Relaxed structures: In0.5Ga0.5As0.9375Sb0.0625/In0.125Al0.625Ga0.25As0.5Sb0.5 on InP(001)

Each layer is strained to the substrate's lattice, and an alloy is one quasirandom cell.

A superlattice of the two layers (Al15As33Ga16In17Sb15), relaxed in r2SCAN:
96
Lattice="8.3226 0 0 0 8.3226 0 0 0 35.7655" pbc="T T T"
In 0.029 0.005 0.763
In 0 4.162 0.781
Ga 4.152 4.202 0.82
In 4.119 8.271 0.848
As 6.142 4.187 2.222
As 2.17 4.248 2.272
As 6.262 8.307 2.313
As 2.047 8.225 2.415
In 2.095 2.118 3.807
In 6.21 2.114 3.797
Ga 2.098 6.193 3.788
In 6.221 6.216 3.845
As 0.117 6.133 5.233
As 8.313 2.186 5.334
As 4.039 6.242 5.304
As 4.154 2.076 5.384
Ga 0.037 4.194 6.718
Ga 4.122 4.169 6.673
In 0.034 8.29 6.732
Ga 4.112 8.312 6.69
As 6.216 4.245 7.983
As 2.106 4.149 8.1
As 6.105 8.237 8.093
As 2.206 0.024 8.211
Ga 6.096 6.201 9.437
Ga 2.129 2.124 9.548
In 6.206 2.119 9.539
Ga 2.2 6.212 9.46
Sb 8.303 6.252 10.81
As 0.113 2.087 10.929
As 4.154 6.137 10.938
As 4.056 2.197 11.053
In 4.135 8.296 12.444
In 0.04 0.05 12.537
In 0.045 4.129 12.53
Ga 4.115 4.201 12.469
As 6.127 4.148 13.872
As 6.223 0.039 13.993
As 2.195 4.275 14.019
As 2.114 8.225 14.091
In 2.119 2.101 15.489
In 6.199 2.135 15.524
Ga 2.117 6.24 15.515
In 6.221 6.215 15.454
As 0.086 6.212 16.917
As 0.014 2.118 17.033
As 4.09 6.247 16.992
As 4.143 2.1 17.108
Ga 0.008 8.293 18.274
Al 0.081 4.2 18.366
Al 4.077 4.194 18.384
Ga 4.162 8.316 18.372
As 2.079 4.248 19.774
Sb 6.279 0.008 19.907
Sb 6.239 4.177 19.886
Sb 2.053 8.261 19.869
Al 2.094 6.099 21.341
In 2.035 2.224 21.413
Al 6.328 2.112 21.509
Al 6.222 6.239 21.481
Sb 0.042 6.119 22.948
As 8.271 2.238 22.964
Sb 4.111 6.202 23.036
Sb 4.224 2.104 23.089
In 0.083 0.11 24.434
Al 8.318 4.062 24.575
Ga 4.049 8.308 24.583
Al 4.169 4.161 24.701
As 2.044 4.122 25.986
As 6.286 4.119 26
As 2.114 0.025 26.061
Sb 6.188 0.005 26.068
Al 1.995 6.221 27.333
Ga 2.086 2.089 27.427
Al 6.363 6.098 27.43
Al 6.244 2.192 27.523
As 0.034 2.101 28.828
As 4.135 2.146 28.833
As 0.04 6.204 28.822
Sb 4.157 6.192 28.847
Ga 4.191 0.119 30.203
Al 0.101 4.153 30.226
Ga 8.318 8.316 30.155
Al 4.056 4.045 30.373
As 2.036 4.169 31.721
Sb 2.084 8.274 31.7
Sb 6.263 0.057 31.789
Sb 6.284 4.086 31.783
Al 2.107 6.111 33.179
Al 6.209 6.223 33.275
In 1.975 2.144 33.371
Al 6.358 2.087 33.488
Sb 0.027 6.234 34.743
Sb 4.128 6.15 34.853
As 8.265 2.09 34.979
Sb 4.206 2.158 34.996
